Relaxed surfaces of Co2HfAl (Fm-3m)

Miller indices refer to the conventional cell with roughly a = 6.0 Å. A slab's termination, or an adsorbate's site, needn't be the most stable one. Unless it was free, the lattice is the bulk crystal's, which may come from another functional.

A (331) slab (16 Al, 32 Co and 16 Hf atoms, net moment 0.3 μB), relaxed in r2SCAN:
64
Lattice="4.3063 0 0 0 18.2341 0 0 0 26.856" pbc="T T F"
Co 0 16.343 7.676
Al 2.153 17.685 7.986
Co 0 0.824 8.24
Hf 2.153 2.357 8.511
Hf 0 11.347 8.709
Co 0 3.867 8.95
Co 2.153 12.919 9.009
Al 2.153 5.247 9.249
Al 0 14.322 9.297
Co 2.153 15.712 9.541
Co 0 6.6 9.612
Hf 2.153 8.171 9.843
Hf 0 17.185 9.99
Co 2.153 0.459 10.289
Co 0 9.569 10.371
Al 0 1.862 10.579
Al 2.153 10.962 10.668
Co 2.153 3.27 10.938
Co 0 12.358 10.992
Hf 0 4.727 11.324
Hf 2.153 13.817 11.369
Co 2.153 6.208 11.631
Co 0 15.234 11.718
Al 0 7.596 11.971
Al 2.153 16.694 12.031
Co 2.153 9.011 12.315
Co 0 18.146 12.396
Hf 2.153 1.352 12.721
Hf 0 10.441 12.778
Co 0 2.782 13.059
Co 2.153 11.87 13.119
Al 2.153 4.231 13.388
Al 0 13.313 13.468
Co 0 5.674 13.737
Co 2.153 14.762 13.797
Hf 2.153 7.103 14.078
Hf 0 16.192 14.135
Co 0 8.533 14.541
Co 2.153 17.633 14.46
Al 0 0.85 14.825
Al 2.153 9.948 14.885
Co 2.153 2.31 15.138
Co 0 11.336 15.225
Hf 0 3.727 15.487
Hf 2.153 12.817 15.532
Co 2.153 5.186 15.864
Co 0 14.274 15.918
Al 0 6.582 16.188
Al 2.153 15.682 16.277
Co 2.153 7.975 16.485
Co 0 17.085 16.567
Hf 2.153 0.359 16.866
Hf 0 9.373 17.013
Co 2.153 10.944 17.244
Co 0 1.832 17.315
Al 2.153 3.222 17.559
Al 0 12.298 17.607
Co 0 4.625 17.847
Co 2.153 13.677 17.906
Hf 2.153 6.198 18.147
Hf 0 15.187 18.345
Co 2.153 16.72 18.616
Al 0 18.093 18.87
Co 2.153 1.201 19.18

A (210) slab (16 Al, 32 Co and 16 Hf atoms), relaxed in r2SCAN:
64
Lattice="6.09 0 0 0 13.2897 0 0 0 25.8259" pbc="T T F"
Hf 0 1.181 7.597
Al 3.045 1.04 7.658
Co 1.456 5.965 8.319
Co 4.634 5.965 8.319
Co 1.527 12.546 8.313
Co 4.563 12.546 8.313
Hf 3.045 3.909 8.754
Hf 0 10.42 8.787
Al 3.045 10.542 8.839
Al 0 3.925 8.883
Co 1.514 1.888 9.502
Co 4.576 1.888 9.502
Co 1.691 8.468 9.495
Co 4.399 8.468 9.495
Al 3.045 6.444 10.232
Hf 0 6.51 10.245
Al 0 13.106 10.203
Hf 3.045 13.126 10.275
Co 1.482 11.097 10.83
Co 4.608 11.097 10.83
Co 1.564 4.451 10.866
Co 4.526 4.451 10.866
Al 3.045 2.475 11.549
Al 0 9.107 11.504
Hf 3.045 9.105 11.547
Hf 0 2.467 11.558
Co 1.51 0.46 12.259
Co 4.58 0.46 12.259
Co 1.531 7.096 12.271
Co 4.559 7.096 12.271
Al 0 5.088 12.91
Hf 3.045 5.09 12.93
Hf 0 11.722 12.895
Al 3.045 11.724 12.915
Co 1.535 3.062 13.567
Co 4.555 3.062 13.567
Co 1.514 9.716 13.554
Co 4.576 9.716 13.554
Al 0 1.047 14.277
Hf 3.045 1.055 14.268
Hf 0 7.707 14.278
Al 3.045 7.705 14.322
Co 1.563 5.715 14.995
Co 4.527 5.715 14.995
Co 1.481 12.361 14.959
Co 4.609 12.361 14.959
Hf 0 3.685 15.551
Al 3.045 3.706 15.622
Hf 3.045 10.302 15.581
Al 0 10.368 15.593
Co 1.531 1.634 16.324
Co 4.559 1.634 16.324
Co 1.354 8.344 16.33
Co 4.736 8.344 16.33
Al 3.045 12.886 16.943
Al 0 6.269 16.987
Hf 3.045 6.392 17.039
Hf 0 12.903 17.072
Co 1.519 4.266 17.513
Co 4.571 4.266 17.513
Co 1.588 10.846 17.506
Co 4.502 10.846 17.506
Hf 3.045 2.341 18.229
Al 0 2.482 18.168
